Relaxed surfaces of HgGa4Sb4Te (R3m)

Miller indices refer to the conventional cell with roughly a = 4.4 Å, c = 55.0 Å. A slab's termination, or an adsorbate's site, needn't be the most stable one. Unless it was free, the lattice is the bulk crystal's, which may come from another functional.

A (11-20) slab (20 Ga, 5 Hg, 20 Sb and 5 Te atoms), relaxed in r2SCAN+rVV10:
50
Lattice="7.5373 0 0 2.5124 18.0195 0 0 0 22.9834" pbc="T T F"
Te 5.033 16.63 6.679
Sb 7.597 2.856 6.883
Sb 5.083 6.276 6.938
Sb 2.598 9.803 6.929
Sb 7.644 13.289 6.894
Hg 0.273 0.209 7.465
Ga 5.325 14.253 7.621
Ga 5.268 3.756 7.688
Ga 2.788 7.296 7.7
Ga 7.826 10.786 7.693
Hg 6.122 17.841 9.041
Ga 8.669 14.051 9.239
Te 8.719 16.688 9.229
Sb 3.591 2.564 9.312
Ga 1.085 3.487 9.256
Ga 6.142 6.984 9.285
Ga 3.663 10.552 9.263
Sb 3.661 13.217 9.345
Sb 1.13 6.146 9.36
Sb 6.166 9.65 9.361
Sb 7.426 2.642 11.492
Ga 4.882 3.414 11.492
Sb 4.916 6.105 11.492
Ga 2.427 7.049 11.492
Sb 2.452 9.712 11.492
Ga 7.467 10.572 11.492
Sb 7.473 13.239 11.492
Ga 4.952 14.1 11.492
Te 4.99 16.726 11.492
Hg 9.929 17.931 11.492
Sb 1.13 6.146 13.624
Sb 6.166 9.65 13.622
Sb 3.661 13.217 13.639
Sb 3.591 2.564 13.672
Ga 1.085 3.487 13.727
Ga 6.142 6.984 13.699
Ga 3.663 10.552 13.72
Ga 8.669 14.051 13.744
Te 8.719 16.688 13.755
Hg 6.122 17.841 13.942
Ga 5.268 3.756 15.296
Ga 2.788 7.296 15.283
Ga 7.826 10.786 15.29
Ga 5.325 14.253 15.362
Hg 0.273 0.209 15.519
Sb 5.083 6.276 16.046
Sb 7.597 2.856 16.1
Sb 2.598 9.803 16.054
Sb 7.644 13.289 16.09
Te 5.033 16.63 16.304

A (0 1 -1 20) slab (20 Ga, 5 Hg, 20 Sb and 5 Te atoms), relaxed in r2SCAN+rVV10 with the first 10 atoms held:
50
Lattice="4.3517 0 0 0 30.9183 0 0 0 23.401" pbc="T T F"
Te 0 14.124 11.533
Sb 0 8.019 11.642
Ga 2.176 9.533 11.599
Sb 0 1.886 11.713
Ga 2.176 3.411 11.684
Ga 2.176 22.065 11.828
Sb 0 26.673 11.786
Ga 2.176 28.198 11.757
Hg 2.176 15.905 11.86
Sb 0 20.548 11.868
Te 0 20.31 6.748
Sb 0 7.772 7.093
Sb 0 14.079 7.113
Sb 0 1.641 7.163
Sb 0 26.402 7.241
Hg 2.176 21.76 7.708
Ga 2.176 9.057 7.831
Ga 2.176 2.921 7.884
Ga 2.176 15.322 7.95
Ga 2.176 27.687 7.959
Ga 0 12.63 9.323
Ga 0 6.486 9.436
Te 2.176 17.411 9.417
Hg 0 19.391 9.372
Ga 0 0.353 9.517
Sb 2.176 4.964 9.53
Sb 2.176 11.106 9.468
Ga 0 25.13 9.604
Sb 2.176 29.743 9.592
Sb 2.176 23.614 9.687
Te 2.176 11.096 13.745
Sb 2.176 4.951 13.817
Ga 0 6.448 13.82
Ga 0 0.414 13.949
Sb 2.176 29.806 13.883
Sb 2.176 17.526 14.045
Sb 2.176 23.692 13.954
Ga 0 25.221 14.033
Ga 0 19.053 14.071
Hg 0 13.028 14.153
Ga 2.176 2.979 15.548
Hg 2.176 9.015 15.469
Ga 2.176 21.685 15.622
Ga 2.176 27.819 15.593
Ga 2.176 15.532 15.734
Sb 0 1.72 16.298
Te 0 7.507 16.264
Sb 0 20.404 16.378
Sb 0 26.557 16.356
Sb 0 14.279 16.575

A (11-23) slab (40 Ga, 10 Hg, 40 Sb and 10 Te atoms), relaxed in r2SCAN+rVV10 with the first 40 atoms held:
100
Lattice="15.0747 0 0 -1.2562 18.1504 0 0 0 25.0807" pbc="T T F"
Sb 6.281 9.407 10.467
Sb 13.818 9.407 10.467
Ga 3.769 10.266 10.57
Ga 11.306 10.266 10.57
Sb 3.769 12.898 10.888
Sb 11.306 12.898 10.888
Ga 1.256 13.739 10.99
Ga 8.794 13.739 10.99
Te 1.256 16.342 11.304
Te 8.794 16.342 11.304
Hg 6.281 17.637 11.46
Hg 13.818 17.637 11.46
Sb 0 2.18 11.785
Sb 7.537 2.18 11.785
Ga 5.025 3.025 11.888
Ga 12.562 3.025 11.888
Sb 5.025 5.658 12.205
Sb 12.562 5.658 12.205
Ga 2.512 6.516 12.309
Ga 10.05 6.516 12.309
Sb 2.512 9.146 12.627
Sb 10.05 9.146 12.627
Ga 0 10.005 12.73
Ga 7.537 10.005 12.73
Sb 0 12.637 13.048
Sb 7.537 12.637 13.048
Ga 5.025 13.478 13.15
Ga 12.562 13.478 13.15
Te 5.025 16.082 13.464
Te 12.562 16.082 13.464
Hg 2.512 17.376 13.62
Hg 10.05 17.376 13.62
Sb 3.769 1.919 13.946
Sb 11.306 1.919 13.946
Ga 1.256 2.764 14.048
Ga 8.794 2.764 14.048
Sb 1.256 5.397 14.366
Sb 8.794 5.397 14.366
Ga 6.281 6.255 14.469
Ga 13.818 6.255 14.469
Sb 0.227 3.017 7.238
Sb 7.527 2.242 7.397
Sb 5.245 6.286 7.689
Sb 12.717 6.409 7.683
Hg 14.869 0.476 7.88
Ga 5.566 3.699 8.085
Ga 12.964 3.844 8.109
Sb 2.775 9.762 8.121
Sb 10.255 9.821 8.142
Sb 0.394 13.243 8.469
Sb 7.785 13.324 8.547
Ga 2.955 7.182 8.574
Ga 10.393 7.24 8.591
Te 5.316 16.716 8.758
Te 12.484 16.384 8.911
Ga 0.478 10.651 8.961
Ga 7.958 10.748 8.986
Ga 13.123 13.849 9.295
Ga 5.448 14.206 9.349
Ga 8.579 3.192 9.543
Sb 3.759 2.459 9.603
Sb 11.241 2.563 9.609
Ga 1.234 3.286 9.714
Hg 3.005 17.924 9.656
Hg 10.273 18.039 9.68
Sb 8.764 5.837 10.074
Sb 1.229 5.91 10.079
Ga 6.264 6.763 10.106
Ga 13.783 6.771 10.106
Sb 13.779 8.894 14.747
Sb 6.253 8.893 14.752
Ga 3.736 9.769 14.924
Ga 11.257 9.76 14.939
Sb 3.76 12.415 15.195
Sb 11.276 12.431 15.202
Ga 1.257 13.384 15.309
Ga 8.714 13.26 15.358
Te 8.465 15.931 15.584
Hg -0.918 17.328 15.59
Ga 5.431 2.913 15.727
Ga 12.996 2.868 15.709
Te 1.475 15.921 15.882
Ga 2.931 6.357 16.123
Ga 10.461 6.359 16.127
Hg 5.597 17.353 16.171
Sb 0.214 1.806 16.319
Sb 7.699 1.804 16.331
Ga 0.427 9.805 16.49
Ga 7.928 9.838 16.53
Sb 5.231 5.307 16.745
Sb 12.768 5.277 16.729
Ga 13.088 13.175 16.977
Ga 5.445 13.347 17.006
Hg 10.632 15.857 17.074
Sb 2.706 8.736 17.17
Sb 10.226 8.75 17.184
Sb 0.325 12.189 17.545
Sb 7.739 12.225 17.608
Te 12.943 15.43 18.216
Te 4.956 15.518 18.158
